Relaxed structures from a DFT study of an ordered monolayer of the aminosilane C22H49NSi (O-H* + R-SiMe2(NMe2) → O-SiMe2R* + HNMe2, R = octadecyl) on α-quartz SiO2(0001) with 9.7 geminal silanols per nm²

They can include metastable forms, forms that only their symmetry keeps from distorting, and reference structures, such as a clean host or a free molecule. Many lattices were held, and may come from another functional. Learned potentials proposed many of the starting structures, and made any amorphous part.

A slab (40 C, 96 H, 36 O and 17 Si atoms), relaxed in rev-vdW-DF2 with the first 24 atoms held:
189
Lattice="-8.2789 -1.5933 0 5.5193 -6.3731 0 0 0 54" pbc="T T F"
H -2.756 -7.263 1.009
O -2.461 -6.338 1
H 0.924 -4.077 1.009
O 1.218 -3.152 1
H -3.676 -2.483 1.009
O -3.381 -1.558 1
H -0.725 -6.367 1.192
H -5.324 -4.774 1.192
H -1.645 -1.588 1.192
O 0.182 -6.099 1.441
O -4.417 -4.506 1.441
O -0.738 -1.32 1.441
Si 1.347 -6.998 2.098
Si -3.253 -5.405 2.098
Si 0.427 -2.218 2.098
O 2.318 -5.86 2.697
O -2.282 -4.266 2.697
O -6.881 -2.673 2.697
O -3.629 -6.429 3.291
O 0.051 -3.242 3.291
O -4.549 -1.649 3.291
Si 3.385 -5.634 3.89
Si -1.215 -4.04 3.89
Si -5.814 -2.447 3.89
O -0.745 -5.478 4.486
O -5.323 -3.862 4.522
O -1.603 -0.678 4.479
O 2.681 -4.791 5.107
O -1.878 -3.22 5.125
O -6.55 -1.636 5.096
Si -1.093 -6.507 5.7
Si -1.933 -1.704 5.699
Si 2.648 -3.294 5.755
O -3.451 -1.472 6.232
O -2.558 -6.27 6.355
O 1.202 -3.007 6.453
O 0.003 -6.312 6.886
O -4.51 -4.67 6.923
O -0.867 -1.469 6.91
Si 1.366 -6.991 7.422
Si -3.227 -5.419 7.578
Si 0.446 -2.131 7.612
O 2.365 -5.811 7.913
O -2.149 -4.367 8.183
O -6.857 -2.574 8.242
O -4.434 -1.596 8.693
O -3.651 -6.396 8.816
O 0.01 -3.072 8.869
Si 3.31 -5.658 9.233
Si -1.148 -4.069 9.431
Si -5.654 -2.455 9.354
O -5.032 -3.864 9.829
O -1.641 -0.697 9.805
O -0.259 -5.325 10
H -5.51 -4.708 10.036
H -2.205 -1.474 9.995
H -0.555 -6.247 10.231
H 1.454 -4.968 10.289
O 2.436 -4.796 10.347
O -2.007 -3.372 10.638
O -6.123 -1.533 10.646
H 0.189 -2.183 11.314
H -2.588 -6.171 11.555
H 4.608 -5.972 11.566
H 1.755 -2.716 11.99
C -2.846 -7.088 12.103
H -4.162 -5.061 12.144
C 0.916 -2.023 12.125
Si -6.885 -1.826 12.134
H -3.113 -1.028 12.225
Si -2.298 -3.382 12.299
H -4.722 -3.457 12.494
H 0.017 -4.34 12.611
C -3.938 -4.177 12.754
C -2.42 -1.601 12.864
H -1.461 -1.078 12.87
H -3.197 -6.811 13.106
H 0.434 -2.275 13.077
H 0.38 -6.868 13.183
H -1.256 -5.389 13.24
C -0.936 -4.348 13.155
C -5.756 -1.329 13.569
H -5.038 -2.132 13.779
H -2.822 -1.573 13.89
H 2.881 -4.589 14.047
H -0.753 -3.98 14.18
C -4.009 -4.526 14.252
H -3.132 -5.134 14.547
H 2.119 -3.052 14.456
C 3.002 -3.681 14.672
H -1.608 -6.488 14.794
C -0.834 -7.263 14.923
H -3.929 -3.604 14.863
H -0.156 -1.619 14.864
H 4.84 -6.336 15.178
H -0.02 -6.761 15.475
C -0.099 -0.803 15.605
C -6.926 -1.965 15.849
H -6.267 -2.852 15.863
H 1.311 -5.416 15.998
H -2.276 -2.557 16.086
C 2.986 -4.066 16.156
H 3.751 -4.841 16.356
H 0.87 -3.757 16.385
H -2.818 -0.895 16.37
C 1.612 -4.548 16.614
H -4.998 -4.786 16.766
C -2.201 -1.711 16.797
H -6.883 -1.553 16.874
C -0.753 -1.253 16.91
H -4.558 -2.986 17.31
H -0.151 -2.068 17.355
H -0.698 -0.418 17.637
H -0.419 -5.884 17.827
H -4.767 -1.36 17.949
C 1.5 -4.916 18.096
C -4.276 -2.329 18.152
C -2.767 -2.136 18.152
H 2.1 -5.819 18.309
H -0.513 -4.196 18.312
C 0.041 -5.135 18.503
H -2.278 -3.076 18.467
H 1.937 -4.11 18.716
H 1.561 -1.979 18.688
H -2.494 -1.385 18.92
H -6.738 -1.944 19.361
H -2.193 -6.293 19.521
C -6.332 -2.961 19.524
C -4.809 -2.912 19.457
H -4.402 -3.933 19.595
C -0.202 -5.561 19.953
H 0.273 -6.541 20.146
H -2.138 -4.627 20.094
H -0.528 -2.552 20.143
C -1.7 -5.63 20.261
H -4.427 -2.316 20.308
H 0.286 -4.843 20.64
H -0.479 -0.882 20.712
C 1.416 -1.913 20.845
C -0.108 -1.902 20.933
H 1.79 -2.945 20.999
H 4.196 -5.1 21.126
H -2.607 -2.942 21.639
C -2.074 -6.093 21.67
H -3.953 -5.033 21.71
H -6.445 -2.907 21.679
H -1.687 -7.115 21.848
C -3.588 -6.062 21.893
H -2.503 -1.261 22.176
C -0.635 -2.346 22.296
H -1.578 -5.444 22.418
C -2.157 -2.288 22.409
H -0.289 -3.376 22.507
H 2.22 -5.45 22.685
H -4.664 -3.253 23.147
H -0.185 -1.71 23.083
H 2.389 -3.786 23.25
C 4.232 -4.912 23.282
H 4.569 -5.949 23.477
C 2.714 -4.824 23.456
H -4.523 -1.576 23.687
C -2.674 -2.7 23.786
C -4.194 -2.609 23.916
H -3.556 -5.876 24.049
H -2.35 -3.735 24.002
H 0.214 -5.742 24.182
H -2.199 -2.066 24.561
H 1.551 -1.984 24.679
C 2.212 -5.238 24.839
H 0.382 -4.087 24.777
C 0.692 -5.131 24.974
H 2.528 -6.277 25.051
H -6.582 -1.883 25.195
C -4.715 -3.012 25.295
C -6.236 -2.91 25.405
H -4.394 -4.047 25.518
H -1.825 -6.004 25.584
H 2.695 -4.608 25.611
H -4.239 -2.376 26.064
C 0.15 -5.566 26.335
H -1.668 -4.398 26.297
C -1.373 -5.455 26.431
H -6.595 -3.186 26.41
H 0.454 -6.61 26.535
H 0.615 -4.954 27.132
C -1.942 -5.988 27.743
H -3.039 -5.887 27.778
H -1.7 -7.055 27.875
H -1.529 -5.444 28.607

A slab (40 C, 96 H, 36 O and 17 Si atoms), relaxed in rev-vdW-DF2 with the first 24 atoms held:
189
Lattice="-8.2789 -1.5933 0 5.5193 -6.3731 0 0 0 54" pbc="T T F"
H -2.756 -7.263 1.009
O -2.461 -6.338 1
H 0.924 -4.077 1.009
O 1.218 -3.152 1
H -3.676 -2.483 1.009
O -3.381 -1.558 1
H -0.725 -6.367 1.192
H -5.324 -4.774 1.192
H -1.645 -1.588 1.192
O 0.182 -6.099 1.441
O -4.417 -4.506 1.441
O -0.738 -1.32 1.441
Si 1.347 -6.998 2.098
Si -3.253 -5.405 2.098
Si 0.427 -2.218 2.098
O 2.318 -5.86 2.697
O -2.282 -4.266 2.697
O -6.881 -2.673 2.697
O -3.629 -6.429 3.291
O 0.051 -3.242 3.291
O -4.549 -1.649 3.291
Si 3.385 -5.634 3.89
Si -1.215 -4.04 3.89
Si -5.814 -2.447 3.89
O -0.74 -5.478 4.485
O -5.312 -3.853 4.533
O -1.607 -0.677 4.481
O 2.686 -4.784 5.105
O -1.871 -3.218 5.129
O -6.576 -1.638 5.08
Si -1.11 -6.512 5.688
Si -1.923 -1.702 5.706
Si 2.652 -3.29 5.762
O -3.439 -1.476 6.25
O -2.571 -6.247 6.338
O 1.206 -2.998 6.452
O -0.031 -6.359 6.888
O -4.522 -4.668 6.947
O -0.844 -1.457 6.903
Si 1.345 -7.004 7.426
Si -3.23 -5.421 7.584
Si 0.455 -2.131 7.622
O 2.294 -5.768 7.886
O -2.173 -4.367 8.221
O -6.837 -2.6 8.286
O -4.424 -1.63 8.698
O -3.655 -6.442 8.789
O 0.015 -3.076 8.868
Si 3.277 -5.669 9.183
Si -1.111 -4.102 9.433
Si -5.636 -2.486 9.4
H -2.473 -1.468 9.741
O -1.78 -0.785 9.651
O -0.181 -5.391 9.846
O -5.016 -3.872 9.941
H -0.499 -6.281 10.145
H -5.473 -4.74 10.111
H 1.481 -4.984 10.292
O 2.464 -4.809 10.343
O -1.889 -3.504 10.723
O -6.072 -1.556 10.686
H -3.256 -7.061 11.29
H -0.377 -0.845 11.447
H -4.056 -1.581 11.825
C 5.338 -6.271 11.971
H -2.521 -0.735 12.076
H -0.653 -5.333 12.245
Si -2.263 -3.209 12.33
Si -6.642 -1.409 12.274
C -3.138 -1.571 12.424
H -3.011 -5.52 12.51
H -4.374 -4.438 12.494
H 0.202 -3.362 12.796
C -0.466 -6.166 12.928
H 4.71 -6.225 12.865
C -3.38 -4.587 12.953
H 0.619 -6.211 13.102
H -6.451 -3.698 13.255
C -0.696 -3.059 13.355
H -3.408 -1.374 13.476
C -6.178 -2.68 13.574
H -0.566 -2.016 13.669
H -5.097 -2.687 13.756
H -0.95 -5.942 13.891
H 4.037 -5.219 14.205
H -0.743 -3.679 14.263
H 2.759 -4.032 14.366
C -3.528 -4.8 14.473
H 0.326 -0.4 14.673
C -4.534 -5.916 14.776
H -2.55 -5.062 14.923
C -6.922 -2.328 14.89
H -3.845 -3.869 14.985
H 1.296 -2.851 15.287
H -6.431 -1.463 15.374
H 2.846 -6.714 15.781
H 1.585 -5.489 15.944
C 1.278 -1.916 15.871
H -0.863 -1.742 16.104
C 3.588 -4.733 16.239
C 2.538 -5.838 16.389
H -6.099 -3.532 16.508
H -3.718 -6.678 16.636
H -0.13 -4.093 16.616
C 0.019 -1.95 16.741
H 3.298 -3.862 16.856
H -4.043 -1.856 17.291
C -0.162 -3.315 17.406
H 0.254 -6.968 17.488
H -2.319 -3.247 17.545
H 0.044 -1.149 17.505
C 2.283 -6.294 17.824
H -1.632 -5.618 17.906
C -4.326 -0.99 17.922
H 0.702 -3.521 18.065
C -1.457 -3.485 18.197
H 3.222 -6.683 18.262
H 1.994 -5.421 18.441
C -1.614 -4.9 18.752
H -5.379 -3.401 18.774
H -3.763 -4.862 19.012
H -1.486 -2.754 19.029
H -6.613 -2.159 19.002
H -3.034 -7.238 19.291
C -4.592 -1.474 19.347
H -0.719 -5.156 19.35
C -5.67 -2.554 19.424
C -2.862 -5.107 19.606
H -3.652 -1.861 19.786
H 0.629 -6.985 19.977
C -2.983 -6.532 20.144
H 1.61 -3.416 20.207
H 0.347 -2.205 20.448
H 3.161 -4.912 20.496
H -2.849 -4.394 20.455
H -2.061 -6.789 20.7
H -1.605 -0.918 20.74
C -5.93 -3.08 20.836
C 1.292 -2.59 20.874
C 4.086 -5.158 21.05
H -4.984 -3.461 21.267
H -6.248 -2.243 21.49
C 3.988 -6.584 21.59
H 0.307 -5.08 21.609
H -0.965 -3.878 21.848
H -4.146 -6.042 21.901
H 1.863 -6.587 21.989
H -0.593 -0.464 22.118
C -0.022 -4.263 22.281
C 1.027 -3.151 22.27
H -2.859 -2.571 22.269
C 2.803 -6.804 22.528
H 1.974 -3.533 22.7
H 0.698 -2.332 22.94
H -1.018 -6.754 22.981
C -2.782 -1.845 23.102
H -2.288 -5.554 23.225
H 2.853 -6.074 23.359
H -1.831 -2.075 23.622
H -4.893 -1.776 23.551
C -1.35 -5.945 23.662
C -0.299 -4.837 23.671
H -4.158 -4.176 23.695
H 0.642 -5.225 24.105
C -3.953 -2.058 24.06
H -0.631 -4.022 24.344
H 0.4 -0.472 24.301
H 4.655 -5.637 24.53
C -4.071 -3.495 24.565
H -3.853 -1.368 24.922
C -2.706 -7.641 24.987
C -1.647 -6.541 25.039
H -6.189 -3.411 24.978
H 2.778 -4.227 25.055
H -3.136 -3.781 25.085
H -0.714 -6.943 25.479
C -5.262 -3.723 25.495
H -1.985 -5.738 25.722
C 2.873 -3.581 25.949
H -1.04 -1.075 26.262
C -0.279 -0.281 26.348
H 0.737 -3.521 26.387
H -5.168 -3.067 26.382
H -4.475 -5.49 26.454
H 0.614 -0.723 26.817
C 1.681 -3.814 26.875
H 4.846 -5.89 27.038
H 1.593 -4.874 27.163
H 1.776 -3.222 27.8

A slab (40 C, 96 H, 36 O and 17 Si atoms), relaxed in rev-vdW-DF2 with the first 24 atoms held:
189
Lattice="-8.2789 -1.5933 0 5.5193 -6.3731 0 0 0 54" pbc="T T F"
H -2.756 -7.263 1.009
O -2.461 -6.338 1
H 0.924 -4.077 1.009
O 1.218 -3.152 1
H -3.676 -2.483 1.009
O -3.381 -1.558 1
H -0.725 -6.367 1.192
H -5.324 -4.774 1.192
H -1.645 -1.588 1.192
O 0.182 -6.099 1.441
O -4.417 -4.506 1.441
O -0.738 -1.32 1.441
Si 1.347 -6.998 2.098
Si -3.253 -5.405 2.098
Si 0.427 -2.218 2.098
O 2.318 -5.86 2.697
O -2.282 -4.266 2.697
O -6.881 -2.673 2.697
O -3.629 -6.429 3.291
O 0.051 -3.242 3.291
O -4.549 -1.649 3.291
Si 3.385 -5.634 3.89
Si -1.215 -4.04 3.89
Si -5.814 -2.447 3.89
O -0.726 -5.457 4.516
O -5.336 -3.881 4.494
O -1.612 -0.681 4.477
O 2.671 -4.826 5.11
O -1.937 -3.196 5.093
O -6.477 -1.625 5.124
Si -1.035 -6.496 5.734
Si 2.619 -3.319 5.714
Si -1.954 -1.69 5.709
O -2.54 -6.329 6.33
O 1.146 -3.093 6.36
O -3.398 -1.339 6.365
O 0.048 -6.238 6.93
O -4.553 -4.716 6.892
O -0.856 -1.496 6.892
Si -3.235 -5.436 7.505
Si 0.444 -2.209 7.54
Si 1.396 -6.885 7.573
O -2.165 -4.309 7.975
O -6.79 -2.673 8.063
O 2.342 -5.754 8.27
O -3.594 -6.333 8.817
O 0.05 -3.139 8.82
O -4.498 -1.554 8.768
Si -1.211 -4.067 9.278
Si -5.757 -2.432 9.287
Si 3.495 -5.671 9.446
O -1.365 -0.714 9.849
O -0.54 -5.374 9.949
O -5.005 -3.78 9.854
H -1.846 -1.561 10.044
H -0.978 -6.239 10.132
H -5.42 -4.617 10.158
H -3.122 -3.394 10.225
O -2.157 -3.213 10.351
O -6.537 -1.603 10.476
O 2.939 -4.909 10.802
H 1.201 -2.788 11.591
H -0.204 -1.736 11.74
H -4.195 -1.302 11.938
H -4.178 -3.061 12.026
H 0.333 -4.582 12.096
Si -6.476 -2.037 12.112
C 0.767 -1.981 12.194
C -4.646 -2.167 12.445
Si 2.766 -5.121 12.479
H -2.171 -1.233 12.489
H -3.665 -5.11 12.77
C 0.945 -5.053 12.872
H 0.588 -6.076 12.987
H -2.763 -7.082 13.077
H -5.227 -4.397 13.137
C 3.38 -6.761 13.187
H -1.298 -6.15 13.192
H 0.59 -2.363 13.209
C -1.697 -7.168 13.3
C -4.613 -5.29 13.31
H -4.378 -2.121 13.507
H -1.134 -0.354 13.616
H 0.778 -4.537 13.832
H -2.824 -0.627 14.019
H -2.42 -4.424 14.567
C -1.454 -7.694 14.749
H 0.572 -6.993 14.761
C -4.323 -5.393 14.821
H -6.741 -2.407 14.751
H -3.956 -6.4 15.087
H -3.691 -3.336 15.118
C -3.281 -4.354 15.262
H -2.371 -7.601 15.36
C -0.307 -6.948 15.422
H 3.018 -3.665 15.397
H -0.567 -5.875 15.479
H -0.798 -3.756 16.153
H 2.203 -6.92 16.379
C -2.758 -4.486 16.694
H -1.861 -2.513 16.815
H -5.186 -2.139 16.795
C -5.366 -1.046 16.799
H -2.463 -5.536 16.886
C -1.553 -3.569 16.944
H 1.263 -5.586 17.043
C 1.444 -6.675 17.15
H -3.562 -4.258 17.421
H -0.626 -7.233 17.565
H 1.114 -3.239 17.655
H 4.067 -6.483 17.893
C -0.886 -3.744 18.31
H 0.195 -1.864 18.28
C 2.049 -6.934 18.523
H 3.172 -5.088 18.502
H -0.667 -4.817 18.477
C 0.407 -2.937 18.455
C 3.36 -6.165 18.687
H -3.294 -1.645 18.666
H -1.594 -3.452 19.111
H -5.177 -4.241 19.162
H 1.336 -6.629 19.314
H -2.252 -7.454 19.374
C 1.087 -3.105 19.816
H -6.076 -2.841 19.763
C 4.026 -6.329 20.049
H -3.161 -6.057 19.966
H 1.283 -4.181 19.998
C -5.884 -3.916 19.953
C -2.954 -7.128 20.168
H -1.294 -1.028 20.241
H 0.388 -2.786 20.615
H -3.207 -3.604 20.689
H 3.324 -6.004 20.843
H -0.281 -6.783 20.861
C -5.222 -4.079 21.322
H -4.121 -2.214 21.289
H -1.203 -5.391 21.444
C -2.28 -7.267 21.53
H -5.024 -5.154 21.509
C -3.922 -3.288 21.475
C -0.989 -6.459 21.649
H -7.586 -1.962 21.73
H -5.934 -3.762 22.11
H -1.253 -2.966 22.227
H -2.986 -6.946 22.322
H 1.684 -6.115 22.37
C -3.268 -3.451 22.848
H -2.183 -1.578 22.803
H 0.753 -4.715 22.917
C -0.322 -6.59 23.017
H -3.061 -4.524 23.032
C -1.976 -2.648 23.004
C 0.965 -5.779 23.144
H -5.628 -1.285 23.221
H -3.986 -3.142 23.633
H 0.68 -2.313 23.726
H -1.035 -6.269 23.801
H 3.618 -5.429 23.833
H -0.24 -0.913 24.289
H 2.704 -4.015 24.367
C -1.324 -2.785 24.381
C 1.623 -5.882 24.52
C -0.031 -1.979 24.508
C 2.917 -5.074 24.614
H -1.114 -3.853 24.586
H 1.832 -6.945 24.751
H -2.7 -6.293 25.226
H -5.64 -3.26 25.174
H -2.041 -2.461 25.163
H 0.911 -5.536 25.295
H -6.524 -1.834 25.723
H -3.595 -4.875 25.776
C 0.644 -2.09 25.876
C -3.375 -5.93 26.024
C 3.607 -5.147 25.975
C -6.327 -2.896 25.962
H 0.842 -3.156 26.104
H 3.826 -6.205 26.221
H -0.053 -1.736 26.661
H 2.915 -4.788 26.761
C -5.642 -2.999 27.323
H -4.692 -2.441 27.343
C -2.66 -6.002 27.371
H -1.716 -5.433 27.36
H -2.419 -7.045 27.637
H -5.42 -4.048 27.578
H -6.283 -2.593 28.123
H -3.288 -5.591 28.178

A slab (12 H, 36 O and 15 Si atoms), relaxed in rev-vdW-DF2 with the first 24 atoms held:
63
Lattice="-8.2789 -1.5933 0 5.5193 -6.3731 0 0 0 54" pbc="T T F"
H -2.756 -7.263 1.009
O -2.461 -6.338 1
H 0.924 -4.077 1.009
O 1.218 -3.152 1
H -3.676 -2.483 1.009
O -3.381 -1.558 1
H -0.725 -6.367 1.192
H -5.324 -4.774 1.192
H -1.645 -1.588 1.192
O 0.182 -6.099 1.441
O -4.417 -4.506 1.441
O -0.738 -1.32 1.441
Si 1.347 -6.998 2.098
Si -3.253 -5.405 2.098
Si 0.427 -2.218 2.098
O 2.318 -5.86 2.697
O -2.282 -4.266 2.697
O -6.881 -2.673 2.697
O -3.629 -6.429 3.291
O 0.051 -3.242 3.291
O -4.549 -1.649 3.291
Si 3.385 -5.634 3.89
Si -1.215 -4.04 3.89
Si -5.814 -2.447 3.89
O -0.736 -5.472 4.488
O -5.336 -3.879 4.49
O -1.656 -0.693 4.487
O 2.705 -4.811 5.122
O -1.895 -3.218 5.121
O -6.495 -1.624 5.121
Si -1.011 -6.491 5.728
Si 2.669 -3.305 5.73
Si -1.931 -1.712 5.727
O -2.471 -6.283 6.418
O 1.209 -3.099 6.422
O -3.392 -1.507 6.414
O 0.132 -6.233 6.861
O -4.467 -4.638 6.862
O -0.788 -1.452 6.859
Si 1.436 -6.92 7.537
Si -3.163 -5.326 7.541
Si 0.515 -2.138 7.54
O 2.522 -5.822 8.038
O -2.08 -4.227 8.047
O -6.682 -2.63 8.044
O -3.611 -6.139 8.88
O 0.065 -2.945 8.882
O -4.528 -1.359 8.878
Si 3.406 -5.457 9.366
Si -1.19 -3.864 9.371
Si -5.789 -2.27 9.367
O -0.435 -5.11 10.106
O -5.048 -3.52 10.108
O -1.372 -0.33 10.113
H -0.839 -6.001 10.287
H -5.455 -4.411 10.28
H -1.778 -1.219 10.293
H 1.49 -4.745 10.363
O 2.458 -4.537 10.355
H -3.103 -3.162 10.38
O -2.136 -2.956 10.375
H -7.693 -1.555 10.384
O -6.727 -1.349 10.368

A slab (40 C, 100 H, 48 O and 22 Si atoms), relaxed in rev-vdW-DF2 with the first 32 atoms held:
210
Lattice="1.8398 -9.5597 0 8.2789 1.5933 0 0 0 54" pbc="T T F"
H 1.844 -8.857 1.009
O 2.138 -7.931 1
H 5.523 -5.67 1.009
O 5.818 -4.745 1
H 0.924 -4.077 1.009
O 1.219 -3.152 1
H 4.603 -0.89 1.009
O 4.898 0.035 1
H 3.874 -7.961 1.192
H 7.554 -4.774 1.192
H 2.955 -3.181 1.192
H 6.634 0.006 1.192
O 4.781 -7.693 1.441
O 8.461 -4.506 1.441
O 3.861 -2.913 1.441
O 7.541 0.274 1.441
Si 5.946 -8.591 2.098
Si 1.347 -6.998 2.098
Si 5.026 -3.811 2.098
Si 0.427 -2.218 2.098
O 6.917 -7.453 2.697
O 2.318 -5.86 2.697
O 5.997 -2.673 2.697
O 1.398 -1.08 2.697
O 9.25 -6.429 3.291
O 4.65 -4.835 3.291
O 8.33 -1.649 3.291
O 3.73 -0.056 3.291
Si 7.984 -7.227 3.89
Si 3.385 -5.634 3.89
Si 7.064 -2.447 3.89
Si 2.465 -0.854 3.89
O 3.885 -7.053 4.506
O 7.54 -3.878 4.498
O 2.958 -2.278 4.499
O 6.634 0.9 4.471
O 7.274 -6.427 5.108
O 2.667 -4.798 5.099
O 6.396 -1.605 5.128
O 1.786 -0.038 5.12
Si 3.566 -8.092 5.72
Si 7.21 -4.922 5.705
Si 2.647 -3.299 5.732
Si 6.351 -0.091 5.731
O 2.059 -7.901 6.301
O 5.719 -4.731 6.316
O 1.207 -3.01 6.434
O 4.903 0.171 6.43
O 4.653 -7.871 6.914
O 8.301 -4.724 6.896
O 3.771 -3.095 6.894
O 7.487 0.209 6.865
Si 1.361 -7.021 7.479
Si 5.064 -3.848 7.517
Si 5.991 -8.507 7.586
Si 0.495 -2.075 7.569
O 2.411 -5.873 7.944
O 6.171 -2.776 8.025
O 6.959 -7.335 8.17
O 1.528 -0.987 8.204
O 9.301 -6.34 8.788
O 4.658 -4.783 8.794
O 8.272 -1.354 8.843
O 3.788 0.121 8.874
Si 3.354 -5.646 9.255
Si 7.093 -2.366 9.303
Si 7.998 -7.112 9.418
Si 2.609 -0.852 9.429
O 3.409 -2.229 9.828
O 3.944 -7.005 9.925
O 7.978 -3.581 9.941
H 7.636 -4.509 10.088
H 2.961 -3.092 10.062
H 3.413 -7.769 10.224
H 1.479 -4.859 10.211
H 6.288 0.216 10.186
O 6.693 1.116 10.159
O 2.461 -4.713 10.296
H 5.138 -1.842 10.27
O 6.099 -1.604 10.378
O 7.339 -6.064 10.504
O 1.926 -0.227 10.786
H 0.947 -3.114 11.435
H 5.244 -4.158 11.607
H 4.455 -5.746 11.843
H 7.863 -0.535 12.021
Si 6.92 -5.906 12.143
C 5.248 -5.082 12.209
C 0.629 -2.411 12.217
H 8.448 -3.958 12.282
Si 1.759 -0.933 12.326
H 6.184 -8.247 12.363
H 3.69 -2.496 12.561
H 7.912 -8.087 12.769
H 4.254 -0.825 12.807
C 6.923 -7.617 12.883
H 9.139 -5.389 13.041
C 8.206 -4.799 12.952
C 3.419 -1.518 12.989
H 1.926 -8.831 13.074
H 5.007 -4.799 13.243
H 0.672 -2.952 13.177
H 3.995 -7.47 13.389
H 7.021 -2.461 13.353
C 2.822 -9.284 13.539
H 6.667 -7.598 13.953
H 3.332 -1.649 14.084
C 3.708 -8.202 14.165
C 7.815 -4.237 14.337
C 6.901 -2.993 14.313
H 0.588 -0.383 14.343
H 5.837 -3.28 14.364
H 4.653 -8.649 14.525
H 6.767 -0.172 14.476
H 4.082 -5.627 14.88
H 8.747 -3.95 14.858
H 2.031 -7.13 15.007
H 7.363 -5.024 14.97
C 3.04 -7.453 15.324
H 5.402 -0.841 15.376
C 6.498 -0.69 15.416
C 7.212 -2.042 15.471
H 8.306 -1.855 15.495
H 8.56 -7.418 15.688
C 3.828 -6.222 15.777
H 4.006 -3.514 16.008
H 2.883 -8.146 16.175
H 4.796 -6.528 16.224
H 2.059 -5.121 16.322
H 7.044 -7.977 16.413
H 6.976 -2.542 16.429
C 8.142 -7.946 16.567
C 6.854 0.188 16.617
C 3.065 -5.315 16.743
H 7.959 0.24 16.711
H 8.566 -5.183 16.968
C 3.748 -3.968 16.987
H 3.777 -1.186 16.99
H 1.91 -2.865 17.241
H 6.951 -5.625 17.532
H 4.712 -4.12 17.512
H 6.502 -0.306 17.543
H 2.894 -5.833 17.706
C 8.454 -7.157 17.839
C 8.028 -5.69 17.788
C 2.875 -2.991 17.773
H 5.354 -8.382 17.981
H 9.544 -7.208 18.038
C 3.512 -1.617 17.976
H 8.503 -2.972 18.229
H 1.66 -0.514 18.163
H 4.469 -1.729 18.525
H 7.97 -7.653 18.702
H 6.852 -3.362 18.723
C 2.607 -0.64 18.726
H 2.621 -3.429 18.758
C 5.085 -8.832 18.958
H 5.139 -6.052 19.023
C 7.914 -3.46 19.028
C 8.283 -4.94 19.095
H 3.245 -7.717 19.171
H 9.353 -5.037 19.365
H 8.37 -0.755 19.432
H 4.201 0.596 19.504
C 4.19 -7.864 19.73
H 2.322 -1.081 19.702
H 7.722 -5.426 19.915
H 6.71 -1.13 19.9
C 4.845 -6.508 19.989
H 4.959 -3.746 20.076
H 3.015 -5.373 20.179
C 7.763 -1.222 20.232
C 8.127 -2.703 20.34
H 5.786 -6.659 20.553
H 8.192 1.486 20.566
H 3.903 -8.32 20.698
H 0.905 -4.395 20.654
C 3.948 -5.535 20.754
C 4.61 -4.185 21.031
H 7.528 -3.175 21.143
H 2.79 -3.026 21.11
H 4.728 -1.407 21.076
H 6.538 1.131 21.063
C 7.594 1.044 21.386
C 7.951 -0.436 21.53
H 1.45 -7.393 21.625
H 5.52 -4.344 21.643
H 3.638 -5.995 21.712
C 3.69 -3.188 21.735
H 0.72 -2.125 21.869
H 6.264 -8.579 22.042
C 4.347 -1.839 22.023
H 2.523 -0.691 22.033
H 8.132 -6.197 22.261
H 7.332 -0.888 22.329
C 9.212 -6.233 22.5
C 9.639 -7.693 22.658
H 3.323 -3.63 22.682
H 5.235 -1.992 22.666
C 3.402 -0.836 22.686
H 2.427 -9.324 22.952
C 4.051 0.518 22.971
H 5.177 -8.339 23.43
H 9.078 -8.153 23.493
H 9.168 -4.335 23.586
H 3.013 -1.269 23.626
C 9.494 -5.378 23.733
H 4.908 0.414 23.656
H 2.294 -6.955 23.964
H 8.972 -5.771 24.621
